Relaxed structures: Ge/Si0.1875Ge0.8125 on Si(110)

Each layer is strained to the substrate's lattice, and an alloy is one quasirandom cell.

A superlattice of the two layers (Ge116Si12), relaxed in r2SCAN:
128
Lattice="7.682 0 0 0 10.864 0 0 0 32.4359" pbc="T T T"
Ge 3.846 0.026 1.038
Ge 7.676 0.042 0.991
Ge 5.761 4.024 0.992
Ge 1.923 4.051 1.021
Ge 7.676 5.446 1.03
Ge 3.848 5.461 0.982
Ge 1.918 9.491 1.024
Ge 5.763 9.477 1.027
Ge 7.681 1.332 3.048
Ge 3.843 6.759 3.04
Ge 3.842 1.333 3.073
Ge 1.922 2.742 3.061
Ge 5.76 2.744 3.054
Ge 7.68 6.76 3.064
Ge 1.919 8.171 3.056
Ge 5.763 8.172 3.065
Ge 0.001 0.024 5.092
Ge 3.841 0.023 5.107
Ge 1.92 4.048 5.101
Ge 5.762 4.051 5.095
Ge 0.001 5.457 5.105
Ge 3.84 5.459 5.09
Ge 1.921 9.476 5.1
Ge 5.761 9.478 5.104
Ge 0 1.332 7.135
Ge 3.841 1.332 7.144
Ge 1.921 2.742 7.142
Ge 5.761 2.742 7.136
Ge 0 6.762 7.147
Ge 3.841 6.762 7.138
Ge 1.92 8.171 7.142
Ge 5.762 8.171 7.144
Ge 0 0.025 9.178
Ge 3.841 0.024 9.182
Ge 1.921 4.046 9.186
Ge 5.762 4.046 9.18
Ge 0 5.456 9.189
Ge 3.841 5.457 9.184
Ge 1.921 9.48 9.181
Ge 5.762 9.48 9.183
Ge 0 1.327 11.223
Ge 3.842 1.327 11.223
Ge 1.921 2.737 11.227
Ge 5.761 2.738 11.22
Ge 0 6.766 11.229
Ge 3.841 6.766 11.228
Ge 1.92 8.175 11.222
Ge 5.762 8.175 11.224
Ge 3.842 0.022 13.264
Ge 7.681 0.022 13.268
Ge 5.761 4.05 13.256
Ge 1.921 4.052 13.262
Ge 3.842 5.46 13.272
Ge 7.681 5.458 13.269
Ge 1.921 9.475 13.266
Ge 5.762 9.471 13.272
Ge 0.002 1.348 15.298
Ge 3.839 1.347 15.291
Ge 1.921 2.759 15.309
Ge 5.761 2.756 15.302
Ge 0.003 6.738 15.331
Ge 3.838 6.739 15.339
Ge 1.92 8.157 15.3
Ge 5.762 8.155 15.31
Ge 0.005 0.035 17.332
Ge 3.836 0.032 17.318
Ge 5.761 4.101 17.327
Si 0.007 5.444 17.327
Si 3.834 5.447 17.342
Ge 1.92 9.484 17.321
Ge 5.762 9.497 17.323
Ge 1.921 4.073 17.358
Ge 3.816 1.366 19.335
Si 1.922 2.747 19.342
Ge 5.759 2.755 19.348
Ge 3.845 6.746 19.34
Ge 7.679 6.746 19.316
Ge 1.918 8.161 19.345
Ge 5.764 8.166 19.338
Ge 0.025 1.367 19.358
Ge 1.923 4.033 21.341
Ge 3.841 0.032 21.358
Ge 7.681 0.049 21.403
Ge 5.761 4.031 21.405
Ge 0 5.441 21.359
Ge 3.842 5.456 21.405
Ge 1.918 9.485 21.376
Ge 5.763 9.482 21.367
Ge 3.865 1.369 23.378
Si 7.659 1.371 23.386
Ge 1.894 2.731 23.385
Si 5.786 2.724 23.39
Ge 0.006 6.743 23.402
Si 3.836 6.746 23.409
Ge 1.947 8.137 23.386
Ge 5.735 8.131 23.385
Ge 3.841 0.035 25.391
Ge 7.681 0.053 25.363
Ge 1.922 4.078 25.41
Ge 5.761 4.078 25.357
Si 0 5.435 25.385
Si 3.841 5.451 25.361
Ge 1.918 9.495 25.382
Ge 5.763 9.495 25.385
Ge 0.024 1.373 27.403
Ge 3.816 1.372 27.402
Si 1.923 2.753 27.396
Ge 5.758 2.761 27.402
Ge 3.846 6.742 27.372
Ge 7.676 6.739 27.37
Ge 1.916 8.158 27.398
Ge 5.765 8.163 27.396
Ge 3.84 0.033 29.418
Ge 0 0.05 29.446
Ge 1.923 4.03 29.4
Ge 0.001 5.44 29.415
Ge 3.84 5.458 29.442
Ge 1.918 9.485 29.427
Ge 5.763 9.489 29.418
Ge 5.76 4.032 29.464
Ge 3.866 1.352 31.449
Si 7.658 1.354 31.441
Ge 1.894 2.712 31.436
Si 5.786 2.708 31.443
Ge 0.004 6.767 31.437
Si 3.838 6.768 31.429
Ge 5.734 8.147 31.436
Ge 1.948 8.151 31.446
